Relaxed structures: amorphous Be0.8Zr0.2O1.2 on 4H-SiC

The learned potential PET-MAD made the insulator by melting and quenching. DFT then relaxed each cell, the stacks only partly.

A periodic stack with two interfaces, and hydrogen caps where the channel is cut (Be44C120H24O78Si120Zr11), relaxed in r2SCAN:
397
Lattice="9.2284 5.328 0 -9.2284 5.328 0 0 0 43.6525" pbc="T T T"
Si 0.01 0.027 0.023
Si -1.534 2.638 0.01
Si -3.097 5.327 0.003
Si 6.153 5.361 0.006
Si -1.522 7.995 -0.001
Si 1.527 7.988 0.049
Si 4.611 7.975 0.015
Si 4.589 2.672 0.053
C 1.544 4.447 0.54
C 0.017 1.797 0.649
C -4.636 4.44 0.587
C -1.554 4.431 0.595
C 4.62 4.451 0.622
C 7.69 4.45 0.59
C -3.081 7.113 0.602
C -0.014 7.094 0.645
C 1.524 9.773 0.639
C -3.076 1.786 0.662
C -6.149 7.093 0.656
C 3.075 7.112 0.654
Si -3.076 1.778 2.528
Si 0.006 1.782 2.524
Si -7.692 4.442 2.52
Si -4.621 4.438 2.505
Si -1.542 4.436 2.504
Si 1.54 4.442 2.486
Si 4.617 4.444 2.516
Si 7.691 4.441 2.506
Si -6.153 7.098 2.529
Si -3.076 7.105 2.514
Si -0.004 7.099 2.52
Si 3.077 7.103 2.525
C -1.538 0.888 3.142
C 1.538 0.888 3.142
C -6.152 3.552 3.142
C -3.076 3.552 3.142
C 0 3.552 3.142
C 3.076 3.552 3.142
C 6.152 3.552 3.142
C -4.614 6.216 3.142
C -1.538 6.216 3.142
C 1.538 6.216 3.142
C 4.614 6.216 3.142
C 0 8.88 3.142
Si -1.538 0.888 5.036
Si 1.538 0.888 5.036
Si -6.152 3.552 5.036
Si -3.076 3.552 5.036
Si 0 3.552 5.036
Si 3.076 3.552 5.036
Si 6.152 3.552 5.036
Si -4.614 6.216 5.036
Si -1.538 6.216 5.036
Si 1.538 6.216 5.036
Si 4.614 6.216 5.036
Si 0 8.88 5.036
C -3.076 1.776 5.666
C 0 1.776 5.666
C 3.076 1.776 5.666
C -7.69 4.44 5.666
C -4.614 4.44 5.666
C -1.538 4.44 5.666
C 1.538 4.44 5.666
C 4.614 4.44 5.666
C 7.69 4.44 5.666
C -3.076 7.104 5.666
C 0 7.104 5.666
C 3.076 7.104 5.666
Si -3.076 1.776 7.554
Si 0 1.776 7.554
Si 3.076 1.776 7.554
Si -7.69 4.44 7.554
Si -4.614 4.44 7.554
Si -1.538 4.44 7.554
Si 1.538 4.44 7.554
Si 4.614 4.44 7.554
Si 7.69 4.44 7.554
Si -3.076 7.104 7.554
Si 0 7.104 7.554
Si 3.076 7.104 7.554
C 0 0 8.178
C -4.614 2.664 8.178
C -1.538 2.664 8.178
C 1.538 2.664 8.178
C 4.614 2.664 8.178
C -6.152 5.328 8.178
C -3.076 5.328 8.178
C 0 5.328 8.178
C 3.076 5.328 8.178
C 6.152 5.328 8.178
C -1.538 7.992 8.178
C 1.538 7.992 8.178
Si 0 0 10.071
Si -4.614 2.664 10.071
Si -1.538 2.664 10.071
Si 1.538 2.664 10.071
Si 4.614 2.664 10.071
Si -6.152 5.328 10.071
Si -3.076 5.328 10.071
Si 0 5.328 10.071
Si 3.076 5.328 10.071
Si 6.152 5.328 10.071
Si -1.538 7.992 10.071
Si 1.538 7.992 10.071
C -3.076 1.776 10.702
C 0 1.776 10.702
C 3.076 1.776 10.702
C -7.69 4.44 10.702
C -4.614 4.44 10.702
C -1.538 4.44 10.702
C 1.538 4.44 10.702
C 4.614 4.44 10.702
C 7.69 4.44 10.702
C -3.076 7.104 10.702
C 0 7.104 10.702
C 3.076 7.104 10.702
H -3.076 1.776 11.772
H 0 1.776 11.772
H 3.076 1.776 11.772
H -7.69 4.44 11.772
H -4.614 4.44 11.772
H -1.538 4.44 11.772
H 1.538 4.44 11.772
H 4.614 4.44 11.772
H 7.69 4.44 11.772
H -3.076 7.104 11.772
H 0 7.104 11.772
H 3.076 7.104 11.772
H -3.076 1.776 15.632
H 0 1.776 15.632
H 3.076 1.776 15.632
H -7.69 4.44 15.632
H -4.614 4.44 15.632
H -1.538 4.44 15.632
H 1.538 4.44 15.632
H 4.614 4.44 15.632
H 7.69 4.44 15.632
H -3.076 7.104 15.632
H 0 7.104 15.632
H 3.076 7.104 15.632
C -3.076 1.776 16.702
C 0 1.776 16.702
C 3.076 1.776 16.702
C -7.69 4.44 16.702
C -4.614 4.44 16.702
C -1.538 4.44 16.702
C 1.538 4.44 16.702
C 4.614 4.44 16.702
C 7.69 4.44 16.702
C -3.076 7.104 16.702
C 0 7.104 16.702
C 3.076 7.104 16.702
Si 0 0 17.333
Si -4.614 2.664 17.333
Si -1.538 2.664 17.333
Si 1.538 2.664 17.333
Si 4.614 2.664 17.333
Si -6.152 5.328 17.333
Si -3.076 5.328 17.333
Si 0 5.328 17.333
Si 3.076 5.328 17.333
Si 6.152 5.328 17.333
Si -1.538 7.992 17.333
Si 1.538 7.992 17.333
C 0 0 19.227
C -4.614 2.664 19.227
C -1.538 2.664 19.227
C 1.538 2.664 19.227
C 4.614 2.664 19.227
C -6.152 5.328 19.227
C -3.076 5.328 19.227
C 0 5.328 19.227
C 3.076 5.328 19.227
C 6.152 5.328 19.227
C -1.538 7.992 19.227
C 1.538 7.992 19.227
Si -3.076 1.776 19.85
Si 0 1.776 19.85
Si 3.076 1.776 19.85
Si -7.69 4.44 19.85
Si -4.614 4.44 19.85
Si -1.538 4.44 19.85
Si 1.538 4.44 19.85
Si 4.614 4.44 19.85
Si 7.69 4.44 19.85
Si -3.076 7.104 19.85
Si 0 7.104 19.85
Si 3.076 7.104 19.85
C -3.076 1.776 21.738
C 0 1.776 21.738
C 3.076 1.776 21.738
C -7.69 4.44 21.738
C -4.614 4.44 21.738
C -1.538 4.44 21.738
C 1.538 4.44 21.738
C 4.614 4.44 21.738
C 7.69 4.44 21.738
C -3.076 7.104 21.738
C 0 7.104 21.738
C 3.076 7.104 21.738
Si -1.538 0.888 22.369
Si 1.538 0.888 22.369
Si -6.152 3.552 22.369
Si -3.076 3.552 22.369
Si 0 3.552 22.369
Si 3.076 3.552 22.369
Si 6.152 3.552 22.369
Si -4.614 6.216 22.369
Si -1.538 6.216 22.369
Si 1.538 6.216 22.369
Si 4.614 6.216 22.369
Si 0 8.88 22.369
C -1.538 0.888 24.262
C 1.538 0.888 24.262
C -6.152 3.552 24.262
C -3.076 3.552 24.262
C 0 3.552 24.262
C 3.076 3.552 24.262
C 6.152 3.552 24.262
C -4.614 6.216 24.262
C -1.538 6.216 24.262
C 1.538 6.216 24.262
C 4.614 6.216 24.262
C 0 8.88 24.262
Si -0.005 1.772 24.918
Si -7.695 4.445 24.898
Si -4.61 4.441 24.864
Si -1.528 4.441 24.9
Si 1.531 4.434 24.863
Si 4.615 4.427 24.883
Si 7.695 4.451 24.941
Si -6.158 7.096 24.894
Si -3.073 7.104 24.895
Si 0.004 7.099 24.917
Si 3.079 7.104 24.878
Si 6.151 7.099 24.883
C -4.593 4.441 26.718
C 1.529 4.421 26.704
C -0.018 1.774 26.835
C -7.69 4.447 26.778
C -1.512 4.442 26.779
C 4.602 4.397 26.765
C -6.179 7.07 26.789
C -3.065 7.108 26.786
C 0.019 7.099 26.834
C 3.091 7.093 26.768
C 6.145 7.083 26.76
C 7.698 4.47 26.906
Si -4.592 2.677 27.336
Si 3.04 5.286 27.29
Si -1.57 2.673 27.404
Si 1.523 2.679 27.389
Si -6.125 5.284 27.385
Si -3.051 5.321 27.367
Si 6.088 5.326 27.434
Si -4.649 7.934 27.402
Si -1.517 7.992 27.428
Si 1.568 8.007 27.383
Si 0.043 5.299 27.485
Si -9.172 5.355 27.557
O 2.954 5.178 28.935
O -4.563 2.847 29.005
O -1.878 2.763 29.007
O 1.487 2.816 29.023
O -5.997 5.066 29.031
O -3.06 5.248 29.005
O -4.707 7.708 29.038
O 1.818 8.183 29.005
O 0.3 5.184 29.072
O 5.691 5.385 29.058
O -1.547 7.973 29.073
O -8.928 5.466 29.206
Be -5.91 3.461 29.58
Be -3.133 3.703 29.551
Be 1.59 4.418 29.623
Be 4.22 5.585 29.643
Be 0.945 1.642 30.037
Be -5.762 6.118 30.194
Zr -3.069 7.366 30.203
Be -1.633 2.422 30.539
Be 6.101 5.323 30.623
Zr 1.032 8.972 30.808
O -7.05 6.488 30.912
O -0.134 2.447 31.064
O -2.799 3.586 31.114
O 4.304 5.825 31.129
O 6.042 3.793 31.188
O -4.517 5.908 31.163
O 7.127 6.316 31.164
O 2.976 8.554 31.16
O 1.897 4.447 31.275
O 0.461 7.189 31.526
O -2.086 6.25 31.568
Be -3.074 5.064 31.661
Be -0.665 6.197 31.909
Be 0.743 3.44 31.962
Be 1.335 5.82 32.03
Be 3.748 7.205 31.986
Be 3.33 4.918 32.091
O -8.634 5.01 32.257
Be -7.36 6.262 32.427
Be 5.633 4.165 32.623
Be -4.956 5.397 32.567
Be -3.159 3.131 32.67
O 0.06 5.064 32.741
Zr -0.897 1.024 32.783
O 2.584 6.287 32.873
O 4.87 7.547 32.992
O 1.089 2.271 33.133
O -3.652 4.713 33.145
O 4.179 4.057 33.155
O -6.206 5.699 33.343
O 6.831 4.792 33.393
O -1.823 2.706 33.498
Be -0.127 5.313 34.296
Be 2.291 6.745 34.339
Be 4.705 7.222 34.449
Be 1.272 2.952 34.468
Be 4.001 3.581 34.606
Be -3.43 5.067 34.636
Be -1.519 3.379 34.824
Be -5.88 5.928 34.805
O -1.377 6.196 34.863
O -0.572 0.531 34.955
O 0.048 3.794 35.082
O 1.003 6.288 35.09
O 3.319 7.575 35.098
O -4.421 6.103 35.22
O 2.579 3.281 35.282
Zr 6.898 4.718 35.323
Be -0.335 7.216 35.319
O 5.354 3.357 35.448
O 5.694 6.434 35.369
O -2.57 4.177 35.609
O -0.614 8.672 35.681
O -6.949 6.091 35.915
Be -1.888 5.476 36.205
Be -3.983 7.241 36.193
Zr 0.689 10.208 36.252
Be 3.21 7.97 36.575
Be 2.63 2.151 36.656
Zr 1.139 4.547 36.81
Be 5.4 6.589 36.844
O 1.988 8.76 37.161
O 2.965 5.12 37.308
O -0.617 5.448 37.321
O -2.859 6.512 37.311
O -5.145 7.64 37.417
O 4.39 7.505 37.483
O 1.427 2.697 37.564
O 6.093 5.387 37.635
O 8.806 5.412 37.766
Be -1.631 6.17 38.21
Zr 4.36 4.28 38.424
Be -4.08 6.911 38.351
Be 7.401 5.535 38.471
Be 1.899 8.763 38.703
Be 0.914 2.255 38.99
Be 4.088 7.386 38.961
O -3.395 8.324 39.198
Be 0.078 10.507 39.407
O -0.104 3.282 39.502
O 3.227 8.583 39.508
O 0.555 8.917 39.481
O -4.438 6.081 39.68
O 1.231 0.927 39.775
O 1.606 6.104 39.829
O 4.329 6.1 39.834
O -1.504 6.245 39.77
O -3.143 3.614 39.874
O 7.805 5.622 39.914
O 3.122 3.819 39.989
Be 2.856 5.394 40.424
Zr -1.356 4.086 40.619
Zr 0.332 7.242 40.64
Zr -4.8 4.322 40.666
Zr -3.135 7.264 40.803
Be 1.414 0.881 41.323
Be 3.092 3.026 41.286
Be 7.706 6.065 41.363
Be 4.75 6.289 41.402
O 0.008 0.247 42.045
O -1.494 2.498 42.012
O 1.776 2.461 41.992
O 4.497 2.672 42.024
O -6.323 5.343 41.976
O -3.18 5.356 41.989
O -0.17 5.359 41.978
O 3.345 5.456 42.01
O 6.171 5.585 42.011
O -1.543 7.928 41.989
O 4.623 7.872 42.017
O 1.463 7.937 42.099
Si 1.564 2.643 43.645
Si -6.192 5.326 43.632
Si -0.027 5.334 43.612
Si 3.098 5.367 43.633

A periodic stack with two interfaces, and hydrogen caps where the channel is cut (Be44C120H24O78Si120Zr11), relaxed in r2SCAN:
397
Lattice="9.2284 5.328 0 -9.2284 5.328 0 0 0 43.9676" pbc="T T T"
Si -1.556 2.701 -0.001
Si -3.058 5.31 0.026
Si 3.051 5.345 0.005
Si 6.158 5.334 0.013
Si 1.469 8.005 0.043
Si 4.568 7.974 0.107
C 3.051 1.761 0.511
C -0.045 1.779 0.632
C -4.608 4.435 0.625
C 1.514 4.449 0.567
C -7.696 4.464 0.623
C 4.596 4.456 0.624
C -3.123 7.106 0.59
C 6.14 7.105 0.616
C -1.536 9.76 0.591
C -1.542 4.444 0.676
C -0.046 7.112 0.653
C 3.024 7.102 0.66
Si -3.073 1.774 2.517
Si -0.009 1.776 2.51
Si -7.69 4.449 2.504
Si -4.613 4.442 2.517
Si -1.535 4.439 2.527
Si 1.531 4.443 2.488
Si 4.61 4.441 2.511
Si -6.155 7.097 2.47
Si -3.085 7.104 2.5
Si -0.013 7.106 2.519
Si 3.063 7.1 2.532
Si -1.531 9.762 2.5
C -1.538 0.888 3.142
C 1.538 0.888 3.142
C -6.152 3.552 3.142
C -3.076 3.552 3.142
C 0 3.552 3.142
C 3.076 3.552 3.142
C 6.152 3.552 3.142
C -4.614 6.216 3.142
C -1.538 6.216 3.142
C 1.538 6.216 3.142
C 4.614 6.216 3.142
C 0 8.88 3.142
Si -1.538 0.888 5.036
Si 1.538 0.888 5.036
Si -6.152 3.552 5.036
Si -3.076 3.552 5.036
Si 0 3.552 5.036
Si 3.076 3.552 5.036
Si 6.152 3.552 5.036
Si -4.614 6.216 5.036
Si -1.538 6.216 5.036
Si 1.538 6.216 5.036
Si 4.614 6.216 5.036
Si 0 8.88 5.036
C -3.076 1.776 5.666
C 0 1.776 5.666
C 3.076 1.776 5.666
C -7.69 4.44 5.666
C -4.614 4.44 5.666
C -1.538 4.44 5.666
C 1.538 4.44 5.666
C 4.614 4.44 5.666
C 7.69 4.44 5.666
C -3.076 7.104 5.666
C 0 7.104 5.666
C 3.076 7.104 5.666
Si -3.076 1.776 7.554
Si 0 1.776 7.554
Si 3.076 1.776 7.554
Si -7.69 4.44 7.554
Si -4.614 4.44 7.554
Si -1.538 4.44 7.554
Si 1.538 4.44 7.554
Si 4.614 4.44 7.554
Si 7.69 4.44 7.554
Si -3.076 7.104 7.554
Si 0 7.104 7.554
Si 3.076 7.104 7.554
C 0 0 8.178
C -4.614 2.664 8.178
C -1.538 2.664 8.178
C 1.538 2.664 8.178
C 4.614 2.664 8.178
C -6.152 5.328 8.178
C -3.076 5.328 8.178
C 0 5.328 8.178
C 3.076 5.328 8.178
C 6.152 5.328 8.178
C -1.538 7.992 8.178
C 1.538 7.992 8.178
Si 0 0 10.071
Si -4.614 2.664 10.071
Si -1.538 2.664 10.071
Si 1.538 2.664 10.071
Si 4.614 2.664 10.071
Si -6.152 5.328 10.071
Si -3.076 5.328 10.071
Si 0 5.328 10.071
Si 3.076 5.328 10.071
Si 6.152 5.328 10.071
Si -1.538 7.992 10.071
Si 1.538 7.992 10.071
C -3.076 1.776 10.702
C 0 1.776 10.702
C 3.076 1.776 10.702
C -7.69 4.44 10.702
C -4.614 4.44 10.702
C -1.538 4.44 10.702
C 1.538 4.44 10.702
C 4.614 4.44 10.702
C 7.69 4.44 10.702
C -3.076 7.104 10.702
C 0 7.104 10.702
C 3.076 7.104 10.702
H -3.076 1.776 11.772
H 0 1.776 11.772
H 3.076 1.776 11.772
H -7.69 4.44 11.772
H -4.614 4.44 11.772
H -1.538 4.44 11.772
H 1.538 4.44 11.772
H 4.614 4.44 11.772
H 7.69 4.44 11.772
H -3.076 7.104 11.772
H 0 7.104 11.772
H 3.076 7.104 11.772
H -3.076 1.776 15.632
H 0 1.776 15.632
H 3.076 1.776 15.632
H -7.69 4.44 15.632
H -4.614 4.44 15.632
H -1.538 4.44 15.632
H 1.538 4.44 15.632
H 4.614 4.44 15.632
H 7.69 4.44 15.632
H -3.076 7.104 15.632
H 0 7.104 15.632
H 3.076 7.104 15.632
C -3.076 1.776 16.702
C 0 1.776 16.702
C 3.076 1.776 16.702
C -7.69 4.44 16.702
C -4.614 4.44 16.702
C -1.538 4.44 16.702
C 1.538 4.44 16.702
C 4.614 4.44 16.702
C 7.69 4.44 16.702
C -3.076 7.104 16.702
C 0 7.104 16.702
C 3.076 7.104 16.702
Si 0 0 17.333
Si -4.614 2.664 17.333
Si -1.538 2.664 17.333
Si 1.538 2.664 17.333
Si 4.614 2.664 17.333
Si -6.152 5.328 17.333
Si -3.076 5.328 17.333
Si 0 5.328 17.333
Si 3.076 5.328 17.333
Si 6.152 5.328 17.333
Si -1.538 7.992 17.333
Si 1.538 7.992 17.333
C 0 0 19.227
C -4.614 2.664 19.227
C -1.538 2.664 19.227
C 1.538 2.664 19.227
C 4.614 2.664 19.227
C -6.152 5.328 19.227
C -3.076 5.328 19.227
C 0 5.328 19.227
C 3.076 5.328 19.227
C 6.152 5.328 19.227
C -1.538 7.992 19.227
C 1.538 7.992 19.227
Si -3.076 1.776 19.85
Si 0 1.776 19.85
Si 3.076 1.776 19.85
Si -7.69 4.44 19.85
Si -4.614 4.44 19.85
Si -1.538 4.44 19.85
Si 1.538 4.44 19.85
Si 4.614 4.44 19.85
Si 7.69 4.44 19.85
Si -3.076 7.104 19.85
Si 0 7.104 19.85
Si 3.076 7.104 19.85
C -3.076 1.776 21.738
C 0 1.776 21.738
C 3.076 1.776 21.738
C -7.69 4.44 21.738
C -4.614 4.44 21.738
C -1.538 4.44 21.738
C 1.538 4.44 21.738
C 4.614 4.44 21.738
C 7.69 4.44 21.738
C -3.076 7.104 21.738
C 0 7.104 21.738
C 3.076 7.104 21.738
Si -1.538 0.888 22.369
Si 1.538 0.888 22.369
Si -6.152 3.552 22.369
Si -3.076 3.552 22.369
Si 0 3.552 22.369
Si 3.076 3.552 22.369
Si 6.152 3.552 22.369
Si -4.614 6.216 22.369
Si -1.538 6.216 22.369
Si 1.538 6.216 22.369
Si 4.614 6.216 22.369
Si 0 8.88 22.369
C -1.538 0.888 24.262
C 1.538 0.888 24.262
C -6.152 3.552 24.262
C -3.076 3.552 24.262
C 0 3.552 24.262
C 3.076 3.552 24.262
C 6.152 3.552 24.262
C -4.614 6.216 24.262
C -1.538 6.216 24.262
C 1.538 6.216 24.262
C 4.614 6.216 24.262
C 0 8.88 24.262
Si -3.07 1.78 24.877
Si 0.001 1.774 24.909
Si -4.613 4.439 24.881
Si -1.534 4.442 24.925
Si 1.536 4.438 24.888
Si 4.614 4.436 24.882
Si -6.145 7.095 24.879
Si -3.073 7.109 24.888
Si -0.001 7.101 24.89
Si 3.085 7.1 24.904
Si -1.526 9.771 24.912
Si 1.541 9.763 24.898
C -3.046 1.781 26.735
C 0.026 1.775 26.82
C -4.595 4.439 26.756
C 1.549 4.43 26.776
C 4.629 4.426 26.775
C -6.122 7.078 26.755
C -3.054 7.125 26.774
C 0.012 7.094 26.766
C 3.115 7.09 26.827
C 1.565 9.745 26.792
C -1.5 9.778 26.834
C -1.523 4.45 26.874
Si 1.583 2.645 27.362
Si -4.554 2.681 27.388
Si -6.122 5.299 27.402
Si 0.036 5.34 27.447
Si 3.099 5.291 27.399
Si 6.163 5.341 27.355
Si -3.092 5.36 27.406
Si -4.598 7.983 27.382
Si -1.51 7.991 27.423
Si 1.549 7.966 27.394
Si -1.519 2.648 27.469
Si -9.161 5.328 27.474
O 1.823 2.603 29.009
O -4.32 2.776 29.031
O -3.324 5.563 29.019
O 6.053 5.555 28.96
O 1.51 7.746 29.027
O -1.656 2.533 29.089
O 4.557 2.67 29.06
O 2.963 5.127 29.069
O -6.092 5.256 29.064
O -8.903 5.362 29.101
O 0.248 5.464 29.109
O -1.498 7.955 29.062
Be -3.031 1.826 29.512
Be 3.095 3.487 29.646
Be 1.839 6.196 29.61
Be -3.657 6.924 29.78
Zr 1.623 0.97 30.362
Zr -4.636 4.37 30.513
Be -0.333 4.987 30.51
Be 6.207 5.199 30.453
Zr -0.142 7.728 30.574
O 6.359 6.641 31.011
O 1.628 6.561 31.116
O 2.894 3.195 31.2
O 0.202 3.748 31.215
O 6.14 3.902 31.207
O -1.112 6.124 31.273
O -3.818 6.453 31.266
O -2.754 4.073 31.416
O -6.271 5.339 31.614
O 3.953 8.128 31.573
O 0.154 1.077 31.713
Zr -1.42 2.493 31.79
Be 1.622 3.878 31.917
Be -2.496 5.593 31.945
Be 2.733 7.252 31.924
O -0.381 9.062 31.994
Zr 4.713 3.015 32.434
Be -1.979 9.211 32.454
Be 8.919 5.26 32.866
Be -5.579 5.466 33.021
O 7.309 5.337 33.115
Be 4.373 8.095 33.191
O 4.498 4.863 33.326
Be 5.828 5.784 33.317
O 1.792 4.354 33.378
O 2.894 7.092 33.445
O -2.667 8.085 33.361
O -5.251 6.852 33.629
O -0.812 3.105 33.697
O -2.438 5.45 33.69
O 5.678 7.279 33.731
O -4.918 4.274 33.776
Be 3.015 5.399 33.854
Be 0.635 3.76 34.23
O -8.708 5.597 34.206
Be -2.267 6.914 34.203
Be -1.513 4.351 34.498
Be -3.726 4.776 34.688
Be -0.128 1.525 34.937
Be -2.569 2.231 34.899
Be 2.419 7.337 34.902
Be -7.636 4.857 35.022
Be -5.311 6.844 35.173
O -0.228 4.863 35.379
O 1.663 8.641 35.394
O 0.9 2.674 35.534
O -2.713 3.708 35.473
O 2.906 5.881 35.454
O -1.535 1.306 35.608
O -6.62 5.872 35.734
O -1.861 7.021 35.686
O 3.567 2.891 35.879
O -4.193 5.804 36.036
Be 7.471 5.191 36.058
O 6.039 4.519 36.245
Be 2.182 2.046 36.316
Be 0.679 4.003 36.342
Be -0.658 6.111 36.284
Be 0.431 8.381 36.351
Be -2.173 8.498 36.519
O -0.803 9.33 36.48
Zr 4.06 4.632 36.686
Be -5.557 5.342 36.748
Be -2.85 6.363 36.883
Be -2.568 3.822 37.045
O 0.466 6.935 36.971
O 1.588 4.547 37.429
Be 1.773 6.152 37.355
O -1.904 5.161 37.561
O -2.739 7.684 37.79
O 2.101 1.961 37.865
O 3.154 6.741 37.86
O -3.196 2.827 38.029
O -5.924 4.791 38.123
Be 2.216 3.429 38.495
O 3.85 3.967 38.576
Be -6.996 6.008 38.683
Zr 4.101 8.197 38.81
Be -1.461 4.975 39.113
Be -2.361 2.641 39.462
Zr -1.794 8.051 39.494
O -1.042 3.575 39.617
O -0.029 8.805 39.69
O 1.897 3.521 40.049
O -7.883 6.009 39.959
O -1.887 1.276 40.126
O -1.643 6.164 40.113
O 6.042 3.923 40.323
O 4.598 6.123 40.35
O -3.666 3.591 40.432
O 3.004 8.591 40.401
Zr 3.708 4.145 40.61
Be 6.219 5.707 40.718
Zr 0.088 2.192 40.788
Zr 1.239 9.527 41.038
Be -5.137 3.823 41.443
Be -2.664 3.811 41.611
Be 3.964 6.661 41.649
Be -1.542 6.125 41.731
Be 6.157 3.582 41.881
O 4.661 2.955 42.243
O 0.078 0.107 42.282
O 1.274 2.633 42.334
O -1.606 2.829 42.309
O -6.025 4.97 42.251
O -2.876 5.225 42.337
O 6.204 5.172 42.341
O -0.264 5.521 42.345
O 3.173 5.465 42.299
O -1.825 7.886 42.262
O 4.462 7.904 42.432
O 1.321 8.075 42.41
Si -0.001 0.025 43.935
Si 1.468 2.658 43.937
Si 4.569 2.697 43.914
Si -6.138 5.269 43.877
Si -0.047 5.359 43.926
Si -1.568 7.974 43.946
